Relaxed structures from a DFT study of these cases:
- H2 adsorbed on amorphous SiO2 with 4.1 OH per nm², carrying the product of O-H* + Mo(NMe2)4 → O-Mo(NMe2)3* + HNMe2
- the reaction Mo(NMe2)3* + H2 → MoH(NMe2)2* + HNMe2 on amorphous SiO2 with 4.1 OH per nm², carrying the product of O-H* + Mo(NMe2)4 → O-Mo(NMe2)3* + HNMe2

They can include metastable forms and reference structures, such as a clean host or a free molecule. Learned potentials proposed many of the starting structures, and made any amorphous part.

A slab (C6H29MoN3O60Si29), relaxed in r2SCAN+rVV10 with the first 34 atoms held:
128
Lattice="12.0481 0 0 -0.1842 12.0409 0 0 0 30" pbc="T T F"
H 6.495 8.504 6
H 1.397 2.37 6.221
H 5.891 4.253 6.189
H 11.44 11.547 6.236
O 0.269 11.59 6.618
O 0.771 2.226 6.933
O 8.161 3.645 7.092
H 10.634 4.226 7.212
Si 6.606 3.958 7.436
Si 6.571 8.685 7.449
Si 0.771 0.764 7.654
O 7.192 10.182 7.744
H 2.94 4.14 7.884
Si 9.444 3.98 8.027
O 5.941 2.668 8.148
O 7.549 7.546 8.092
O 5.076 8.57 8.086
O 2.237 0.405 8.21
O 6.488 5.182 8.481
O 9.145 0.083 8.704
O 11.695 0.874 8.784
O 9.067 5.368 8.81
O 3.884 10.753 8.875
O 9.703 2.679 8.951
Si 7.654 6.183 8.968
Si 7.948 10.878 9
Si 3.326 0.06 9.346
Si 10.2 1.178 9.301
Si 4.285 9.267 9.312
O 8.806 9.659 9.647
O 2.968 8.441 9.835
O 6.863 11.426 10.101
O 5.329 9.28 10.562
O 2.308 11.819 10.685
Si 3.022 4.298 9.326
O 3.062 5.895 9.442
O 4.472 1.158 9.656
Si 5.363 2.508 9.664
O 4.378 3.733 9.995
O 1.796 3.626 10.147
O 7.303 6.46 10.517
Si 2.871 7.016 10.557
O 6.53 2.606 10.791
O 10.342 1.098 10.902
O 1.417 6.775 11.229
Si 9.176 9.477 11.223
O 11.71 3.291 11.528
O 10.651 10.019 11.518
O 4.134 7.034 11.586
Si 1.276 3.323 11.653
O 8.997 7.964 11.742
Si 7.086 11.499 11.709
O 9.023 3.178 11.752
Si 10.437 2.373 11.911
Si 4.973 8.4 11.921
Si 7.595 2.436 12.002
Si 7.664 7.068 11.96
Si 1.984 0.285 12.13
O 7.955 0.862 12.067
O 8.134 10.344 12.105
O 1.934 1.924 12.189
O 0.301 11.812 12.359
O 6.401 7.938 12.531
O 1.67 4.581 12.641
Si 1.154 6.136 12.695
O 5.834 11.347 12.72
Si 11.379 10.624 12.828
O 3.993 9.258 12.874
O 7.977 5.911 13.028
O 11.672 6.209 13.23
O 2.724 11.615 13.263
O 10.728 1.853 13.4
O 0.188 9.373 13.395
O 7.063 2.802 13.485
O 1.92 7.189 13.687
O 10.303 11.279 13.87
Si 3.358 10.284 13.96
H 2.886 2.741 14.393
Si 1.125 8.467 14.356
H 7.953 10.344 14.408
Si 5.938 11.328 14.379
Si 10.29 0.751 14.502
Si 8.568 5.634 14.505
O 9.235 4.163 14.625
Si 11.296 6.457 14.818
O 6.221 0.79 14.928
O 8.755 1.103 14.879
Si 7.354 1.945 14.867
H 3.629 4.944 14.881
O 9.702 6.746 14.88
O 2.274 9.477 14.877
O 7.114 10.343 14.881
O 4.54 10.746 14.942
H 10.14 4.158 14.983
C 2.632 2.554 15.441
O 0.095 7.741 15.394
H 1.756 1.905 15.479
H 6.621 6.264 15.451
O 11.631 5.097 15.61
O 7.346 5.65 15.588
O 11.272 0.79 15.771
H 3.482 2.03 15.897
C 3.477 4.744 15.949
N 2.371 3.808 16.145
H 7.213 3.818 16.074
O 7.129 2.859 16.17
H 11.457 1.602 16.295
H 4.41 4.323 16.345
H 3.269 5.689 16.454
Mo 0.734 4.282 16.985
N 11.983 2.662 17.732
H 1.641 1.447 17.885
H 10.172 3.73 17.929
H 10.022 1.996 18.185
H 0.123 0.637 18.306
C 0.677 1.58 18.376
C 10.675 2.859 18.362
N 1.294 5.321 18.496
H 3.243 4.565 18.699
H 11.423 6.161 18.666
C 2.562 5.245 19.208
C 0.338 6.175 19.184
H 0.687 7.215 19.199
H 3.032 6.235 19.267
H 0.847 1.798 19.438
H 10.763 3.005 19.447
H 2.418 4.888 20.236
H 0.181 5.856 20.223

A slab (C6H31MoN3O60Si29), relaxed in r2SCAN+rVV10 with the first 34 atoms held:
130
Lattice="12.0481 0 0 -0.1842 12.0409 0 0 0 30" pbc="T T F"
H 6.495 8.504 6
H 1.397 2.37 6.221
H 5.891 4.253 6.189
H 11.44 11.547 6.236
O 0.269 11.59 6.618
O 0.771 2.226 6.933
O 8.161 3.645 7.092
H 10.634 4.226 7.212
Si 6.606 3.958 7.436
Si 6.571 8.685 7.449
Si 0.771 0.764 7.654
O 7.192 10.182 7.744
H 2.94 4.14 7.884
Si 9.444 3.98 8.027
O 5.941 2.668 8.148
O 7.549 7.546 8.092
O 5.076 8.57 8.086
O 2.237 0.405 8.21
O 6.488 5.182 8.481
O 9.145 0.083 8.704
O 11.695 0.874 8.784
O 9.067 5.368 8.81
O 3.884 10.753 8.875
O 9.703 2.679 8.951
Si 7.654 6.183 8.968
Si 7.948 10.878 9
Si 3.326 0.06 9.346
Si 10.2 1.178 9.301
Si 4.285 9.267 9.312
O 8.806 9.659 9.647
O 2.968 8.441 9.835
O 6.863 11.426 10.101
O 5.329 9.28 10.562
O 2.308 11.819 10.685
Si 3.012 4.302 9.33
O 3.015 5.895 9.477
O 4.475 1.161 9.662
Si 5.361 2.515 9.662
O 4.377 3.741 9.993
O 1.791 3.601 10.134
O 7.341 6.45 10.533
Si 2.847 7.028 10.588
O 6.555 2.629 10.769
O 10.337 1.078 10.9
Si 9.197 9.495 11.218
O 1.405 6.804 11.296
O 10.664 10.069 11.483
O 11.735 3.253 11.553
O 4.133 7.038 11.591
Si 1.305 3.326 11.658
O 9.028 7.984 11.735
Si 7.087 11.488 11.708
Si 10.484 2.315 11.932
O 9.06 3.152 11.854
Si 4.976 8.402 11.923
O 7.959 0.856 12.033
Si 7.589 2.419 11.997
Si 7.691 7.094 11.972
Si 2.014 0.303 12.133
O 8.15 10.351 12.11
O 1.985 1.939 12.192
O 0.322 11.852 12.364
O 6.416 7.961 12.514
O 1.7 4.589 12.62
O 5.847 11.347 12.731
Si 1.168 6.133 12.765
Si 11.422 10.63 12.796
O 3.997 9.266 12.871
O 8.037 6.002 13.092
O 0.263 9.376 13.281
O 2.767 11.642 13.254
O 10.759 1.789 13.418
O 11.715 6.136 13.379
O 7.029 2.782 13.468
H 9.287 3.842 13.567
O 1.938 7.205 13.736
O 10.358 11.241 13.882
H 3.678 3.301 13.964
Si 3.37 10.299 13.954
Si 1.133 8.508 14.343
H 7.926 10.283 14.34
Si 5.942 11.321 14.391
Si 10.253 0.695 14.503
O 9.287 4.173 14.476
Si 8.646 5.655 14.553
H 1.567 2.058 14.694
O 8.708 1.065 14.788
O 6.185 0.786 14.944
Si 7.324 1.928 14.856
H 4.136 4.743 14.885
O 2.261 9.54 14.866
O 7.139 10.36 14.889
C 3.782 3.717 14.974
Si 11.396 6.464 14.984
O 9.784 6.696 15.046
O 4.553 10.726 14.95
O 0.058 7.898 15.381
H 4.54 3.125 15.502
C 1.908 2.356 15.691
N 2.518 3.68 15.678
O 7.454 5.593 15.668
H 3.914 6.641 15.799
O 11.102 0.759 15.875
O 11.945 5.318 15.941
H 2.599 1.593 16.071
H 7.28 3.804 16.092
O 7.183 2.842 16.161
H 7.282 6.367 16.208
H 1.023 2.351 16.34
H 10.861 1.469 16.477
H 3.502 8.189 16.562
C 3.631 7.115 16.738
Mo 1.582 4.848 16.853
H 10.352 3.525 17.017
H 9.79 3.126 17.305
N 2.417 6.515 17.254
H 4.455 6.998 17.458
H 1.59 8.287 18.058
C 1.858 7.27 18.37
H 3.901 4.417 18.497
N 1.849 3.965 18.567
H 0.954 6.784 18.744
H 11.935 3.332 18.889
H 3.54 2.757 18.99
C 3.203 3.8 19.068
H 1.115 2.083 19.201
H 2.573 7.339 19.201
C 0.889 3.158 19.282
H 3.273 4.097 20.123
H 0.882 3.408 20.353

A slab (C6H31MoN3O60Si29), relaxed in r2SCAN+rVV10 with the first 34 atoms held:
130
Lattice="12.0481 0 0 -0.1842 12.0409 0 0 0 30" pbc="T T F"
H 6.495 8.504 6
H 1.397 2.37 6.221
H 5.891 4.253 6.189
H 11.44 11.547 6.236
O 0.269 11.59 6.618
O 0.771 2.226 6.933
O 8.161 3.645 7.092
H 10.634 4.226 7.212
Si 6.606 3.958 7.436
Si 6.571 8.685 7.449
Si 0.771 0.764 7.654
O 7.192 10.182 7.744
H 2.94 4.14 7.884
Si 9.444 3.98 8.027
O 5.941 2.668 8.148
O 7.549 7.546 8.092
O 5.076 8.57 8.086
O 2.237 0.405 8.21
O 6.488 5.182 8.481
O 9.145 0.083 8.704
O 11.695 0.874 8.784
O 9.067 5.368 8.81
O 3.884 10.753 8.875
O 9.703 2.679 8.951
Si 7.654 6.183 8.968
Si 7.948 10.878 9
Si 3.326 0.06 9.346
Si 10.2 1.178 9.301
Si 4.285 9.267 9.312
O 8.806 9.659 9.647
O 2.968 8.441 9.835
O 6.863 11.426 10.101
O 5.329 9.28 10.562
O 2.308 11.819 10.685
Si 3.02 4.301 9.329
O 3.03 5.895 9.469
O 4.474 1.161 9.66
Si 5.363 2.512 9.663
O 4.383 3.741 9.994
O 1.8 3.603 10.137
O 7.33 6.45 10.529
Si 2.851 7.025 10.579
O 6.551 2.619 10.776
O 10.326 1.073 10.899
Si 9.189 9.489 11.221
O 1.399 6.801 11.266
O 11.726 3.25 11.515
O 10.655 10.055 11.506
O 4.127 7.039 11.593
Si 1.294 3.321 11.651
O 9.016 7.977 11.737
Si 7.084 11.489 11.708
O 9.051 3.16 11.84
Si 10.473 2.323 11.913
Si 4.971 8.403 11.924
O 7.961 0.854 12.043
Si 7.588 2.416 12.002
Si 7.678 7.088 11.97
Si 2.002 0.3 12.132
O 8.142 10.346 12.111
O 1.975 1.938 12.199
O 0.302 11.863 12.341
O 6.409 7.959 12.516
O 1.657 4.59 12.619
Si 1.135 6.14 12.73
O 5.84 11.353 12.728
Si 11.418 10.642 12.806
O 3.994 9.268 12.872
O 8.01 5.981 13.081
O 11.667 6.174 13.309
O 0.283 9.407 13.299
O 2.732 11.62 13.262
O 10.752 1.819 13.403
O 7.044 2.778 13.479
H 9.296 3.831 13.6
O 1.909 7.191 13.718
O 10.363 11.264 13.896
H 3.71 3.917 13.996
Si 3.363 10.29 13.964
Si 1.132 8.502 14.346
H 7.926 10.283 14.34
Si 5.942 11.321 14.388
Si 10.283 0.728 14.506
O 9.264 4.176 14.503
Si 8.613 5.656 14.547
O 8.74 1.084 14.824
H 2.279 2.148 14.773
O 6.209 0.781 14.948
Si 7.342 1.929 14.871
H 3.711 5.467 14.854
Si 11.358 6.469 14.918
O 2.283 9.498 14.888
O 7.131 10.347 14.879
O 4.547 10.739 14.947
C 3.773 4.387 14.984
O 9.751 6.714 15.011
H 4.753 4.132 15.407
O 0.033 7.885 15.357
O 7.431 5.615 15.672
O 11.206 0.819 15.828
C 2.593 2.456 15.777
O 11.915 5.288 15.828
N 2.704 3.914 15.861
H 3.563 1.983 15.977
H 7.295 3.803 16.111
O 7.163 2.846 16.171
H 7.314 6.377 16.243
H 11.162 1.635 16.334
H 1.865 2.086 16.499
H 4.406 6.198 16.828
H 3.975 7.922 16.829
Mo 1.505 4.981 16.888
C 3.829 6.963 17.345
N 2.423 6.601 17.368
H 9.584 6.898 17.738
H 1.653 8.54 17.729
H 0.596 7.219 18.217
C 1.644 7.536 18.171
H 3.26 2.982 18.394
H 9.323 6.805 18.428
H 4.228 7.073 18.364
N 1.38 3.913 18.499
H 11.577 4.777 18.977
C 2.452 3.138 19.107
H 2.028 7.609 19.197
H 2.084 2.158 19.439
C 0.304 4.162 19.442
H 11.881 3.22 19.756
H 2.864 3.649 19.988
H 0.658 4.671 20.35

A slab (C6H29MoN3O60Si29), relaxed in r2SCAN+rVV10 with the first 34 atoms held:
128
Lattice="12.0481 0 0 -0.1842 12.0409 0 0 0 30" pbc="T T F"
H 6.495 8.504 6
H 1.397 2.37 6.221
H 5.891 4.253 6.189
H 11.44 11.547 6.236
O 0.269 11.59 6.618
O 0.771 2.226 6.933
O 8.161 3.645 7.092
H 10.634 4.226 7.212
Si 6.606 3.958 7.436
Si 6.571 8.685 7.449
Si 0.771 0.764 7.654
O 7.192 10.182 7.744
H 2.94 4.14 7.884
Si 9.444 3.98 8.027
O 5.941 2.668 8.148
O 7.549 7.546 8.092
O 5.076 8.57 8.086
O 2.237 0.405 8.21
O 6.488 5.182 8.481
O 9.145 0.083 8.704
O 11.695 0.874 8.784
O 9.067 5.368 8.81
O 3.884 10.753 8.875
O 9.703 2.679 8.951
Si 7.654 6.183 8.968
Si 7.948 10.878 9
Si 3.326 0.06 9.346
Si 10.2 1.178 9.301
Si 4.285 9.267 9.312
O 8.806 9.659 9.647
O 2.968 8.441 9.835
O 6.863 11.426 10.101
O 5.329 9.28 10.562
O 2.308 11.819 10.685
Si 3.022 4.298 9.326
O 3.064 5.896 9.441
O 4.472 1.158 9.656
Si 5.363 2.508 9.663
O 4.377 3.732 9.995
O 1.795 3.627 10.147
O 7.303 6.46 10.517
Si 2.872 7.015 10.555
O 6.53 2.606 10.79
O 10.341 1.098 10.903
O 1.417 6.774 11.226
Si 9.175 9.477 11.224
O 11.709 3.291 11.526
O 10.649 10.02 11.521
O 4.134 7.033 11.586
Si 1.275 3.323 11.652
O 8.996 7.964 11.742
Si 7.085 11.499 11.709
O 9.022 3.178 11.752
Si 10.436 2.373 11.91
Si 4.973 8.4 11.921
Si 7.594 2.436 12.002
Si 7.663 7.068 11.961
Si 1.984 0.285 12.13
O 7.955 0.862 12.067
O 8.133 10.344 12.106
O 1.932 1.924 12.188
O 0.301 11.811 12.36
O 6.4 7.938 12.532
O 1.668 4.581 12.64
Si 1.153 6.136 12.691
O 5.832 11.348 12.72
Si 11.377 10.625 12.831
O 3.993 9.258 12.874
O 7.976 5.911 13.029
O 11.669 6.213 13.223
O 2.722 11.614 13.263
O 10.727 1.855 13.4
O 0.185 9.374 13.4
O 7.059 2.803 13.484
O 1.919 7.189 13.684
O 10.304 11.283 13.875
Si 3.357 10.283 13.961
H 2.907 2.735 14.38
Si 1.124 8.466 14.357
H 7.95 10.343 14.405
Si 5.936 11.329 14.378
Si 10.287 0.755 14.503
Si 8.567 5.632 14.505
O 9.231 4.16 14.625
H 3.638 4.948 14.842
Si 11.296 6.453 14.813
O 6.217 0.791 14.928
O 8.752 1.105 14.877
Si 7.351 1.947 14.866
O 9.703 6.742 14.881
O 2.274 9.475 14.877
O 7.113 10.344 14.88
O 4.539 10.746 14.942
H 10.139 4.153 14.976
C 2.653 2.557 15.43
O 0.096 7.735 15.394
H 1.777 1.908 15.474
H 6.621 6.265 15.453
O 11.635 5.088 15.595
O 7.345 5.65 15.589
O 11.266 0.801 15.776
H 3.504 2.037 15.89
C 3.493 4.756 15.912
N 2.391 3.816 16.122
H 7.213 3.819 16.075
O 7.124 2.86 16.169
H 11.445 1.615 16.297
H 4.429 4.339 16.306
H 3.285 5.703 16.412
Mo 0.756 4.293 16.966
N 11.99 2.693 17.736
H 1.618 1.434 17.865
H 10.216 3.814 17.964
H 10.019 2.085 18.225
H 0.09 0.671 18.334
C 0.671 1.6 18.377
C 10.701 2.928 18.39
N 1.334 5.347 18.461
H 11.49 6.244 18.626
H 3.264 4.545 18.667
C 0.406 6.238 19.14
H 0.786 7.267 19.135
C 2.604 5.25 19.168
H 3.099 6.229 19.207
H 0.873 1.827 19.432
H 10.811 3.074 19.472
H 2.457 4.914 20.202
H 0.246 5.942 20.185

A slab (C6H29MoN3O60Si29), relaxed in r2SCAN+rVV10 with the first 34 atoms held:
128
Lattice="12.0481 0 0 -0.1842 12.0409 0 0 0 30" pbc="T T F"
H 6.495 8.504 6
H 1.397 2.37 6.221
H 5.891 4.253 6.189
H 11.44 11.547 6.236
O 0.269 11.59 6.618
O 0.771 2.226 6.933
O 8.161 3.645 7.092
H 10.634 4.226 7.212
Si 6.606 3.958 7.436
Si 6.571 8.685 7.449
Si 0.771 0.764 7.654
O 7.192 10.182 7.744
H 2.94 4.14 7.884
Si 9.444 3.98 8.027
O 5.941 2.668 8.148
O 7.549 7.546 8.092
O 5.076 8.57 8.086
O 2.237 0.405 8.21
O 6.488 5.182 8.481
O 9.145 0.083 8.704
O 11.695 0.874 8.784
O 9.067 5.368 8.81
O 3.884 10.753 8.875
O 9.703 2.679 8.951
Si 7.654 6.183 8.968
Si 7.948 10.878 9
Si 3.326 0.06 9.346
Si 10.2 1.178 9.301
Si 4.285 9.267 9.312
O 8.806 9.659 9.647
O 2.968 8.441 9.835
O 6.863 11.426 10.101
O 5.329 9.28 10.562
O 2.308 11.819 10.685
Si 3.021 4.298 9.326
O 3.062 5.895 9.441
O 4.472 1.158 9.656
Si 5.363 2.508 9.663
O 4.377 3.733 9.995
O 1.795 3.626 10.147
O 7.303 6.46 10.517
Si 2.871 7.015 10.556
O 6.53 2.606 10.79
O 10.342 1.098 10.903
O 1.416 6.775 11.227
Si 9.176 9.477 11.224
O 11.71 3.29 11.527
O 10.65 10.02 11.52
O 4.134 7.033 11.585
Si 1.275 3.323 11.653
O 8.997 7.964 11.742
Si 7.086 11.499 11.709
O 9.023 3.178 11.752
Si 10.436 2.373 11.911
Si 4.973 8.4 11.921
Si 7.595 2.436 12.002
Si 7.663 7.068 11.961
Si 1.984 0.285 12.131
O 7.954 0.862 12.067
O 8.134 10.345 12.106
O 1.933 1.924 12.189
O 0.301 11.812 12.36
O 6.4 7.938 12.532
O 1.669 4.582 12.64
Si 1.152 6.136 12.692
O 5.832 11.347 12.719
Si 11.378 10.625 12.831
O 3.992 9.257 12.874
O 7.976 5.911 13.03
O 11.669 6.212 13.225
O 2.723 11.613 13.263
O 10.727 1.854 13.4
O 0.186 9.375 13.4
O 7.06 2.804 13.483
O 1.918 7.189 13.685
O 10.304 11.282 13.874
Si 3.357 10.283 13.961
H 2.918 2.704 14.386
Si 1.124 8.466 14.357
H 7.952 10.345 14.405
Si 5.936 11.328 14.378
Si 10.287 0.754 14.503
Si 8.567 5.632 14.506
O 9.232 4.161 14.626
H 3.636 4.928 14.822
Si 11.296 6.454 14.815
O 6.216 0.791 14.926
O 8.751 1.104 14.876
Si 7.35 1.946 14.865
O 9.703 6.743 14.883
O 2.275 9.475 14.878
O 7.115 10.347 14.881
O 4.54 10.744 14.941
H 10.138 4.155 14.981
C 2.655 2.537 15.435
O 0.095 7.737 15.394
H 1.776 1.891 15.478
H 6.618 6.26 15.452
O 11.637 5.091 15.6
O 7.345 5.649 15.591
O 11.265 0.797 15.776
H 3.5 2.02 15.908
C 3.494 4.74 15.894
N 2.39 3.804 16.112
H 7.211 3.817 16.076
O 7.122 2.858 16.169
H 11.449 1.611 16.296
H 4.431 4.322 16.285
H 3.29 5.689 16.391
Mo 0.761 4.285 16.962
N 11.998 2.684 17.732
H 1.63 1.432 17.862
H 10.225 3.805 17.962
H 10.023 2.075 18.213
H 0.106 0.664 18.336
C 0.683 1.595 18.375
C 10.706 2.916 18.383
N 1.364 5.328 18.455
H 3.293 4.521 18.637
H 11.522 6.224 18.64
C 2.643 5.231 19.144
C 0.445 6.222 19.142
H 0.824 7.251 19.128
H 3.143 6.208 19.173
H 0.886 1.826 19.429
H 10.815 3.056 19.467
H 2.508 4.9 20.182
H 0.299 5.93 20.19

A slab (C4H24MoN2O60Si29), relaxed in r2SCAN+rVV10 with the first 34 atoms held:
120
Lattice="12.0481 0 0 -0.1842 12.0409 0 0 0 30" pbc="T T F"
H 6.495 8.504 6
H 1.397 2.37 6.221
H 5.891 4.253 6.189
H 11.44 11.547 6.236
O 0.269 11.59 6.618
O 0.771 2.226 6.933
O 8.161 3.645 7.092
H 10.634 4.226 7.212
Si 6.606 3.958 7.436
Si 6.571 8.685 7.449
Si 0.771 0.764 7.654
O 7.192 10.182 7.744
H 2.94 4.14 7.884
Si 9.444 3.98 8.027
O 5.941 2.668 8.148
O 7.549 7.546 8.092
O 5.076 8.57 8.086
O 2.237 0.405 8.21
O 6.488 5.182 8.481
O 9.145 0.083 8.704
O 11.695 0.874 8.784
O 9.067 5.368 8.81
O 3.884 10.753 8.875
O 9.703 2.679 8.951
Si 7.654 6.183 8.968
Si 7.948 10.878 9
Si 3.326 0.06 9.346
Si 10.2 1.178 9.301
Si 4.285 9.267 9.312
O 8.806 9.659 9.647
O 2.968 8.441 9.835
O 6.863 11.426 10.101
O 5.329 9.28 10.562
O 2.308 11.819 10.685
Si 3.018 4.296 9.326
O 3.045 5.893 9.447
O 4.471 1.16 9.655
Si 5.361 2.51 9.663
O 4.377 3.738 9.993
O 1.796 3.612 10.143
O 7.314 6.454 10.521
Si 2.864 7.018 10.558
O 6.525 2.611 10.792
O 10.339 1.094 10.901
O 1.406 6.788 11.23
Si 9.179 9.484 11.224
O 11.71 3.285 11.519
O 10.65 10.034 11.522
O 4.131 7.03 11.584
O 9.02 3.18 11.744
Si 1.275 3.318 11.651
O 9.005 7.97 11.742
Si 7.085 11.499 11.71
Si 10.433 2.374 11.902
Si 4.976 8.395 11.919
Si 7.593 2.437 11.999
Si 7.676 7.068 11.963
Si 1.992 0.289 12.134
O 7.953 0.864 12.059
O 8.135 10.347 12.106
O 1.944 1.928 12.198
O 0.307 11.82 12.369
O 6.403 7.928 12.528
O 1.654 4.588 12.626
Si 1.148 6.142 12.693
O 5.834 11.347 12.723
Si 11.382 10.632 12.834
O 3.999 9.251 12.875
O 8.007 5.924 13.041
O 11.674 6.2 13.257
O 2.735 11.61 13.257
O 10.722 1.856 13.389
O 0.19 9.376 13.392
O 7.066 2.8 13.485
O 1.92 7.195 13.681
O 10.318 11.286 13.89
Si 3.366 10.282 13.958
H 4.008 4.744 14.128
H 3.295 3.119 14.292
Si 1.129 8.475 14.354
Si 5.938 11.328 14.382
Si 10.284 0.767 14.501
Si 8.592 5.621 14.515
H 7.976 10.394 14.458
O 9.254 4.144 14.597
C 3.724 3.955 14.836
O 6.205 0.793 14.926
O 8.736 1.062 14.855
Si 7.352 1.932 14.863
Si 11.323 6.454 14.851
O 9.727 6.713 14.934
O 2.28 9.48 14.875
O 7.115 10.346 14.887
O 4.546 10.735 14.943
H 10.126 4.089 15.013
H 1.335 2.508 15.31
H 4.635 3.615 15.344
O 0.107 7.755 15.4
H 6.633 6.23 15.455
O 7.362 5.62 15.59
H 11.966 1.567 15.714
O 11.722 5.128 15.679
O 11.207 0.948 15.811
N 2.776 4.459 15.829
H 3.558 6.424 15.827
H 7.238 3.806 16.076
O 7.151 2.846 16.169
Mo 1.028 3.867 16.282
C 3.352 5.605 16.529
H 4.295 5.325 17.017
H 2.662 5.974 17.291
H 11.192 3.052 17.863
N 1.246 3.084 17.984
H 3.306 2.934 18.255
C 11.992 2.802 18.574
H 11.892 1.737 18.8
C 2.387 2.681 18.777
H 2.367 1.599 18.948
H 11.834 3.387 19.485
H 2.372 3.18 19.753
